Relaxed structures: I41/amd Sn(110) on Pm-3m ScPd3(100)

5 cells of Sn(110) on 4 of ScPd3(100), with [1-10] along [010]; the film is strained by −0.4% and −3.9% in the plane and +2.1% along its normal. The learned potential PET-MAD placed the film on the substrate, for up to three pairs of terminations. DFT then relaxed up to 6 Å on each side of the interface, with the rest of the substrate held and the rest of the film rigid, and the same atoms of each slab alone.

The interface (Pd36Sc12Sn30), relaxed in r2SCAN+rVV10:
78
Lattice="-7.9315 0 0 -3.9657 -7.9315 0 0 0 35.84" pbc="T T F"
Pd -9.92 -5.951 6.724
Pd -5.954 -5.951 6.724
Sc -7.931 -3.966 6.72
Sc -3.965 -3.966 6.72
Pd -5.954 -1.985 6.724
Pd -1.988 -1.985 6.724
Sc -3.965 0 6.72
Sc 0 0 6.72
Pd -7.933 -5.951 8.641
Pd -3.967 -5.951 8.641
Pd -5.949 -3.966 8.641
Pd -1.983 -3.966 8.641
Pd -7.933 -1.985 8.641
Pd -3.967 -1.985 8.641
Pd -5.949 -0.001 8.641
Pd -1.983 -0.001 8.641
Pd -9.915 -5.948 10.633
Pd -5.949 -5.948 10.633
Pd -5.949 -1.982 10.633
Pd -1.984 -1.982 10.633
Sc -7.931 -3.968 10.655
Sc -3.966 -3.968 10.655
Sc -7.931 -0.002 10.655
Sc -3.966 -0.002 10.655
Pd -5.959 -7.927 12.61
Pd -7.935 -5.954 12.609
Pd -3.967 -5.956 12.609
Pd -5.953 -3.964 12.621
Pd -1.986 -3.965 12.62
Pd -7.935 -1.975 12.607
Pd -3.968 -1.976 12.609
Pd -5.943 -0.001 12.61
Sc -3.969 -3.977 14.517
Sc -7.938 -3.948 14.523
Sc -0.004 -0.001 14.549
Sc -7.935 -7.93 14.617
Pd -9.901 -5.98 14.582
Pd -5.969 -5.985 14.583
Pd -5.942 -1.941 14.584
Pd -1.998 -1.947 14.578
Pd -5.951 -3.961 16.449
Pd -3.978 -5.925 16.515
Pd -1.995 -3.96 16.463
Pd -7.935 -2.007 16.53
Pd -7.943 -5.909 16.601
Pd -3.969 -2.025 16.589
Pd -9.986 -7.925 16.674
Pd -1.931 -0.012 16.672
Sn -10.071 -5.7 18.415
Sn -5.839 -5.711 18.396
Sn -6.065 -2.234 18.422
Sn -1.852 -2.236 18.439
Sn -3.978 -0.012 18.369
Sn -7.997 -4.63 20.467
Sn -3.942 -3.007 20.605
Sn -7.904 -1.418 20.65
Sn -3.994 -6.189 20.701
Sn -7.79 -7.678 21.174
Sn -10.063 -7.408 22.849
Sn -6.09 -5.691 22.791
Sn -10.008 -4.304 22.808
Sn -6.076 -2.634 22.779
Sn -2.032 -1.254 22.861
Sn -8.124 -6.348 24.887
Sn -4.158 -4.762 24.887
Sn -8.124 -3.176 24.887
Sn -4.158 -1.589 24.887
Sn -0.193 -0.003 24.887
Sn -6.14 -7.154 27.04
Sn -10.106 -5.567 27.04
Sn -6.14 -3.981 27.04
Sn -2.175 -2.395 27.04
Sn -6.14 -0.808 27.04
Sn -4.159 -6.356 29.093
Sn -8.125 -4.769 29.093
Sn -4.159 -3.183 29.093
Sn -8.125 -1.597 29.093
Sn -4.159 -0.01 29.093

The strained slab of I41/amd Sn(110) alone (Sn30), relaxed in r2SCAN+rVV10:
30
Lattice="-7.9315 0 0 -3.9657 -7.9315 0 0 0 24" pbc="T T F"
Sn -6.579 -6.523 6.773
Sn -2.612 -4.937 6.774
Sn -6.576 -3.352 6.774
Sn -2.613 -1.765 6.774
Sn -6.579 -0.179 6.772
Sn -4.389 -6.373 8.751
Sn -8.354 -4.787 8.752
Sn -4.388 -3.201 8.753
Sn -8.354 -1.615 8.751
Sn -4.389 -0.028 8.751
Sn -10.293 -6.65 10.984
Sn -6.327 -5.064 10.985
Sn -2.361 -3.478 10.985
Sn -6.327 -1.891 10.984
Sn -2.361 -0.305 10.984
Sn -4.203 -7.874 13.027
Sn -8.169 -6.288 13.027
Sn -4.203 -4.702 13.027
Sn -8.169 -3.115 13.027
Sn -4.203 -1.529 13.027
Sn -6.185 -7.093 15.179
Sn -10.151 -5.507 15.179
Sn -6.185 -3.921 15.179
Sn -2.219 -2.334 15.179
Sn -6.185 -0.748 15.179
Sn -8.169 -7.881 17.233
Sn -4.204 -6.295 17.233
Sn -8.169 -4.709 17.233
Sn -4.204 -3.123 17.233
Sn -8.169 -1.536 17.233

The interface (Pd36Sc12Sn30), relaxed in r2SCAN+rVV10:
78
Lattice="-7.9315 0 0 -3.9657 -7.9315 0 0 0 35.84" pbc="T T F"
Pd -9.917 -7.931 6.67
Pd -5.951 -7.931 6.67
Pd -7.933 -5.948 6.67
Pd -3.967 -5.948 6.67
Pd -5.951 -3.965 6.67
Pd -1.985 -3.965 6.67
Pd -7.933 -1.983 6.67
Pd -3.967 -1.983 6.67
Sc -7.931 -3.965 8.526
Sc -3.965 -3.965 8.526
Sc -3.965 0.001 8.526
Sc 0 0.001 8.526
Pd -9.915 -5.947 8.6
Pd -5.95 -5.947 8.6
Pd -5.95 -1.981 8.6
Pd -1.984 -1.981 8.6
Pd -7.932 -5.948 10.559
Pd -3.966 -5.948 10.559
Pd -5.95 -3.966 10.559
Pd -1.984 -3.966 10.559
Pd -7.932 -1.983 10.559
Pd -3.966 -1.983 10.559
Pd -5.95 0 10.559
Pd -1.984 0 10.559
Sc -3.983 -7.927 12.476
Pd -5.949 -5.964 12.524
Pd -9.919 -5.933 12.525
Sc -7.942 -3.969 12.48
Sc -3.959 -3.97 12.476
Pd -5.95 -1.988 12.531
Pd -1.987 -1.979 12.519
Sc -3.953 0.001 12.478
Pd -9.92 -7.902 14.468
Pd -7.932 -5.953 14.516
Pd -3.974 -5.948 14.531
Pd -5.946 -4.013 14.491
Pd -1.991 -3.94 14.538
Pd -7.955 -1.976 14.491
Pd -3.949 -1.991 14.499
Pd -1.987 -0.014 14.551
Sc -7.87 -3.959 16.327
Pd -5.95 -2.002 16.347
Sc -4.08 -0.015 16.349
Sc -11.796 -7.927 16.368
Sc -4.036 -3.972 16.389
Pd -5.959 -6.06 16.549
Pd -9.916 -5.856 16.497
Pd -1.988 -1.962 16.563
Sn -2.027 -0.186 18.641
Sn -1.898 -3.582 18.705
Sn -9.877 -6.721 18.929
Sn -6.127 -4.923 18.881
Sn -6.037 -1.851 18.885
Sn -4.008 -4.062 20.707
Sn -4.141 -7.248 20.765
Sn -3.975 -0.898 20.769
Sn -8.082 -2.495 20.867
Sn -8.021 -5.667 20.959
Sn -6.054 -6.564 23.017
Sn -10.064 -4.955 23.005
Sn -6.056 -3.377 22.97
Sn -2.112 -1.787 23.022
Sn -6.069 -0.224 22.96
Sn -8.059 -7.34 25.048
Sn -4.093 -5.753 25.048
Sn -8.059 -4.167 25.048
Sn -4.093 -2.581 25.048
Sn -8.059 -0.995 25.048
Sn -10.041 -6.559 27.201
Sn -6.075 -4.973 27.201
Sn -2.109 -3.386 27.201
Sn -6.075 -1.8 27.201
Sn -2.109 -0.214 27.201
Sn -4.094 -7.347 29.254
Sn -8.059 -5.761 29.254
Sn -4.094 -4.175 29.254
Sn -8.059 -2.588 29.254
Sn -4.094 -1.002 29.254
